Relaxed structures: Sn(100) on NbN(001) (rock salt structure)

The metal film is strained to fit the substrate, and the learned potential PET-MAD placed it. DFT then relaxed the substrate's upper half and the film's two nearest planes, with the rest of the film rigid.

The substrate's slab alone (40 N and 40 Nb atoms), relaxed in r2SCAN+rVV10:
80
Lattice="3.1134 6.2269 0 -12.4538 6.2269 0 0 0 29.4002" pbc="T T F"
N -1.573 1.564 5.5
N -7.8 4.677 5.5
N -4.687 4.677 5.5
N -1.573 4.677 5.5
N 1.54 4.677 5.5
N -10.914 7.791 5.5
N -7.8 7.791 5.5
N -4.687 7.791 5.5
N -1.573 7.791 5.5
N -7.8 10.904 5.5
Nb -3.132 3.12 5.794
Nb -0.018 3.12 5.794
Nb -9.359 6.233 5.794
Nb -6.245 6.233 5.794
Nb -3.132 6.233 5.794
Nb -0.018 6.233 5.794
Nb 3.095 6.233 5.794
Nb -9.359 9.347 5.794
Nb -6.245 9.346 5.794
Nb -3.132 9.347 5.794
N 0 0 7.847
Nb -1.557 1.557 7.847
N -6.227 3.114 7.847
N -3.114 3.114 7.847
N 0 3.114 7.847
Nb -7.784 4.67 7.847
Nb -4.67 4.67 7.847
Nb -1.557 4.67 7.847
Nb 1.557 4.67 7.847
N -9.34 6.227 7.847
N -6.227 6.227 7.847
N -3.114 6.227 7.847
N 0 6.227 7.847
Nb -10.897 7.784 7.847
Nb -7.784 7.784 7.847
Nb -4.67 7.784 7.847
Nb -1.557 7.784 7.847
N -9.34 9.34 7.847
N -6.227 9.34 7.847
Nb -7.784 10.897 7.847
N -1.643 1.679 10.034
N -7.722 4.538 10.035
N 1.552 4.591 10.04
N -4.809 4.72 10.047
N -1.478 4.701 10.05
N -1.439 7.736 10.046
N -7.82 7.873 10.038
Nb -6.4 6.238 10.119
Nb -3.124 6.224 10.141
Nb 0.141 6.219 10.121
N -10.87 7.72 10.076
N -4.768 7.751 10.05
N -7.828 10.962 10.072
Nb -0.001 3.057 10.224
Nb -3.159 3.263 10.203
Nb -9.234 6.187 10.163
Nb 2.995 6.263 10.162
Nb -3.082 9.19 10.201
Nb -6.252 9.387 10.22
Nb -9.358 9.351 10.251
Nb -1.476 1.591 12.136
Nb -7.871 4.648 12.136
Nb -4.625 4.624 12.128
Nb -1.625 4.599 12.143
Nb -7.807 7.841 12.148
Nb -4.612 7.848 12.138
Nb -1.623 7.836 12.13
Nb 1.604 4.631 12.153
N -0.003 6.228 12.239
Nb -10.925 7.84 12.162
Nb -7.774 10.842 12.161
N -6.233 6.227 12.255
N -12.427 6.22 12.426
N -9.372 6.243 12.404
N -3.119 6.225 12.442
N -3.119 3.041 12.495
N -6.239 3.185 12.495
N 0.004 3.171 12.529
N -6.229 9.297 12.532
N -9.342 9.332 12.566

The substrate's slab alone (40 N and 40 Nb atoms), relaxed in r2SCAN+rVV10:
80
Lattice="3.1134 6.2269 0 -12.4538 6.2269 0 0 0 29.4002" pbc="T T F"
N -1.573 1.564 5.5
N -7.8 4.677 5.5
N -4.687 4.677 5.5
N -1.573 4.677 5.5
N 1.54 4.677 5.5
N -10.914 7.791 5.5
N -7.8 7.791 5.5
N -4.687 7.791 5.5
N -1.573 7.791 5.5
N -7.8 10.904 5.5
Nb -3.132 3.12 5.794
Nb -0.018 3.12 5.794
Nb -9.359 6.233 5.794
Nb -6.245 6.233 5.794
Nb -3.132 6.233 5.794
Nb -0.018 6.233 5.794
Nb 3.095 6.233 5.794
Nb -9.359 9.347 5.794
Nb -6.245 9.346 5.794
Nb -3.132 9.347 5.794
N 0 0 7.847
Nb -1.557 1.557 7.847
N -6.227 3.114 7.847
N -3.114 3.114 7.847
N 0 3.114 7.847
Nb -7.784 4.67 7.847
Nb -4.67 4.67 7.847
Nb -1.557 4.67 7.847
Nb 1.557 4.67 7.847
N -9.34 6.227 7.847
N -6.227 6.227 7.847
N -3.114 6.227 7.847
N 0 6.227 7.847
Nb -10.897 7.784 7.847
Nb -7.784 7.784 7.847
Nb -4.67 7.784 7.847
Nb -1.557 7.784 7.847
N -9.34 9.34 7.847
N -6.227 9.34 7.847
Nb -7.784 10.897 7.847
N -1.585 1.558 10.05
N -7.81 4.672 10.05
N -4.699 4.671 10.05
N -1.583 4.673 10.05
N 1.529 4.672 10.05
N -10.923 7.786 10.05
N -7.813 7.785 10.05
N -4.697 7.786 10.05
N -1.584 7.786 10.05
N -7.812 10.899 10.05
Nb -3.141 3.115 10.191
Nb -0.029 3.112 10.191
Nb -9.37 6.226 10.191
Nb -6.254 6.229 10.191
Nb -3.142 6.226 10.191
Nb -0.028 6.228 10.192
Nb 3.086 6.228 10.191
Nb -9.368 9.342 10.192
Nb -6.255 9.341 10.191
Nb -3.142 9.34 10.192
Nb -1.56 1.552 12.153
Nb -7.787 4.666 12.153
Nb -4.673 4.666 12.153
Nb -1.561 4.666 12.153
Nb 1.553 4.666 12.153
Nb -10.901 7.779 12.153
Nb -7.787 7.779 12.153
Nb -4.674 7.779 12.154
Nb -1.56 7.779 12.153
Nb -7.787 10.893 12.154
N -3.117 3.111 12.477
N -0.004 3.111 12.476
N -9.344 6.225 12.476
N -6.231 6.224 12.476
N -3.117 6.224 12.476
N -0.004 6.224 12.476
N 3.11 6.224 12.476
N -9.344 9.338 12.476
N -6.231 9.338 12.477
N -3.117 9.338 12.476

The strained film alone (40 Sn atoms), relaxed in r2SCAN+rVV10:
40
Lattice="3.1134 6.2269 0 -12.4538 6.2269 0 0 0 29.4002" pbc="T T F"
Sn 0.409 2.785 14.896
Sn -4.008 3.49 14.897
Sn -1.459 5.276 14.896
Sn -5.876 5.98 14.897
Sn -10.176 6.521 14.896
Sn 0.973 7.226 14.897
Sn -3.327 7.766 14.896
Sn -7.744 8.471 14.897
Sn -5.195 10.257 14.896
Sn -9.613 10.962 14.897
Sn -3.109 2.293 17.612
Sn -0.482 3.977 17.61
Sn -4.977 4.784 17.612
Sn -9.2 5.223 17.61
Sn 1.872 6.029 17.612
Sn -2.35 6.468 17.61
Sn -6.845 7.275 17.612
Sn -11.068 7.713 17.61
Sn -4.218 8.959 17.61
Sn -8.713 9.765 17.612
Sn -3.744 3.142 20.565
Sn 0.147 3.142 20.565
Sn -8.57 4.388 20.565
Sn -5.613 5.633 20.565
Sn -1.721 5.633 20.565
Sn -10.438 6.878 20.565
Sn 1.237 6.878 20.565
Sn -7.481 8.124 20.565
Sn -3.589 8.124 20.565
Sn -9.349 10.615 20.565
Sn -3.277 2.52 23.499
Sn -0.32 3.765 23.499
Sn -9.037 5.01 23.499
Sn -5.145 5.011 23.499
Sn -2.188 6.256 23.499
Sn 1.704 6.256 23.499
Sn -10.905 7.501 23.499
Sn -7.014 7.501 23.499
Sn -4.056 8.747 23.499
Sn -8.882 9.992 23.499
